Relaxed surfaces of IrRhCu2B2 (Cc)

Miller indices refer to the conventional cell with roughly a = 6.5 Å, b = 9.9 Å, c = 5.4 Å, beta = 126.9°. A slab's termination, or an adsorbate's site, needn't be the most stable one. Unless it was free, the lattice is the bulk crystal's, which may come from another functional.

A (021) slab with H2O added as an adsorbate (B12Cu12H2Ir6ORh6), relaxed in r2SCAN with the first 18 atoms held:
39
Lattice="0.0304 6.4964 0 -6.55 0 0 0 0 23.655" pbc="T T F"
Cu -3.51 5.365 6.232
Rh -3.487 1.626 6.533
B -1.409 1.638 6.912
Ir -6.463 3.026 6.932
Cu -6.066 0.433 7
B -4.378 3.377 6.957
B -0.503 4.902 7.547
Cu -2.335 3.704 7.584
B -4.047 0.172 7.831
Rh -1.855 6.445 7.937
Ir -5.009 4.88 8.213
Cu -4.768 2.123 8.749
Cu -0.885 2.119 9.163
Rh -0.67 4.83 9.724
Ir -3.715 6.463 9.965
B -1.613 0.119 10.097
Cu -3.216 3.755 10.253
B -5.135 4.992 10.331
B -4.213 1.76 10.829
Cu -6.171 0.497 10.953
B -1.242 3.406 11.118
Rh -5.653 3.208 11.191
Ir -2.146 1.6 11.435
Cu -1.951 5.381 11.989
Cu -4.528 5.359 12.36
Rh -4.367 1.639 12.947
Ir -0.954 3.226 13.223
B -5.353 3.397 13.359
Cu -0.492 0.502 13.492
B -2.305 1.692 13.598
Cu -3.348 3.741 14.141
B -4.986 0.158 14.206
B -1.412 4.939 14.242
Rh -2.879 6.36 14.307
Ir -5.887 4.935 14.555
Cu -5.767 2.115 14.983
H -0.688 0.822 16.457
O -0.278 1.676 16.671
H -1.009 2.308 16.66

A (021) slab with NH3 added as an adsorbate (B12Cu12H3Ir6NRh6), relaxed in r2SCAN with the first 18 atoms held:
40
Lattice="0.0304 6.4964 0 -6.55 0 0 0 0 23.655" pbc="T T F"
Cu -5.818 2.127 6.22
Ir -5.906 4.919 6.569
B -5.017 0.164 6.913
B -1.428 4.931 6.939
Rh -2.905 6.351 6.851
Cu -3.352 3.727 7.013
Cu -0.516 0.496 7.609
B -2.322 1.686 7.554
B -5.343 3.435 7.816
Ir -0.957 3.213 7.93
Rh -4.386 1.633 8.21
Cu -4.602 5.385 8.749
Cu -1.934 5.389 9.163
Ir -2.166 1.599 9.71
Rh -5.641 3.214 9.964
B -1.237 3.388 10.062
Cu -6.181 0.505 10.242
B -4.214 1.763 10.327
B -5.143 5.002 10.826
Cu -3.226 3.758 10.936
B -1.607 0.13 11.073
Ir -3.701 6.463 11.194
Rh -0.695 4.83 11.429
Cu -0.871 2.109 11.952
Cu -4.823 2.067 12.368
Ir -5.017 4.881 12.939
Rh -1.855 6.461 13.212
B -4.027 0.131 13.346
Cu -2.358 3.707 13.491
B -0.512 4.915 13.611
Cu -6.067 0.435 14.161
Ir -6.49 3.031 14.214
B -4.405 3.355 14.153
B -1.419 1.643 14.272
Rh -3.5 1.638 14.599
Cu -3.573 5.327 14.986
H -1.797 4.331 16.329
N -2.549 4.943 16.651
H -2.121 5.784 17.022
H -3.041 4.467 17.399

A (021) slab with NH3 added as an adsorbate (B12Cu12H3Ir6NRh6), relaxed in r2SCAN with the first 18 atoms held:
40
Lattice="0.0304 6.4964 0 -6.55 0 0 0 0 23.655" pbc="T T F"
Cu -3.51 5.365 6.232
Rh -3.487 1.626 6.533
B -1.409 1.638 6.912
Ir -6.463 3.026 6.932
Cu -6.066 0.433 7
B -4.378 3.377 6.957
B -0.503 4.902 7.547
Cu -2.335 3.704 7.584
B -4.047 0.172 7.831
Rh -1.855 6.445 7.937
Ir -5.009 4.88 8.213
Cu -4.768 2.123 8.749
Cu -0.885 2.119 9.163
Rh -0.67 4.83 9.724
Ir -3.715 6.463 9.965
B -1.613 0.119 10.097
Cu -3.216 3.755 10.253
B -5.135 4.992 10.331
B -4.213 1.76 10.826
Cu -6.172 0.495 10.955
B -1.242 3.406 11.119
Rh -5.651 3.207 11.188
Ir -2.147 1.601 11.434
Cu -1.947 5.382 11.991
Cu -4.523 5.354 12.359
Rh -4.369 1.635 12.945
Ir -0.952 3.225 13.219
B -5.355 3.389 13.357
Cu -0.49 0.506 13.504
B -2.304 1.69 13.599
B -4.987 0.161 14.215
Cu -3.346 3.731 14.151
B -1.408 4.937 14.243
Rh -2.881 6.354 14.306
Ir -5.882 4.932 14.552
Cu -5.732 2.125 15.008
H -0.93 1.182 16.443
N -0.127 1.743 16.725
H -0.474 2.589 17.162
H -6.153 1.207 17.407
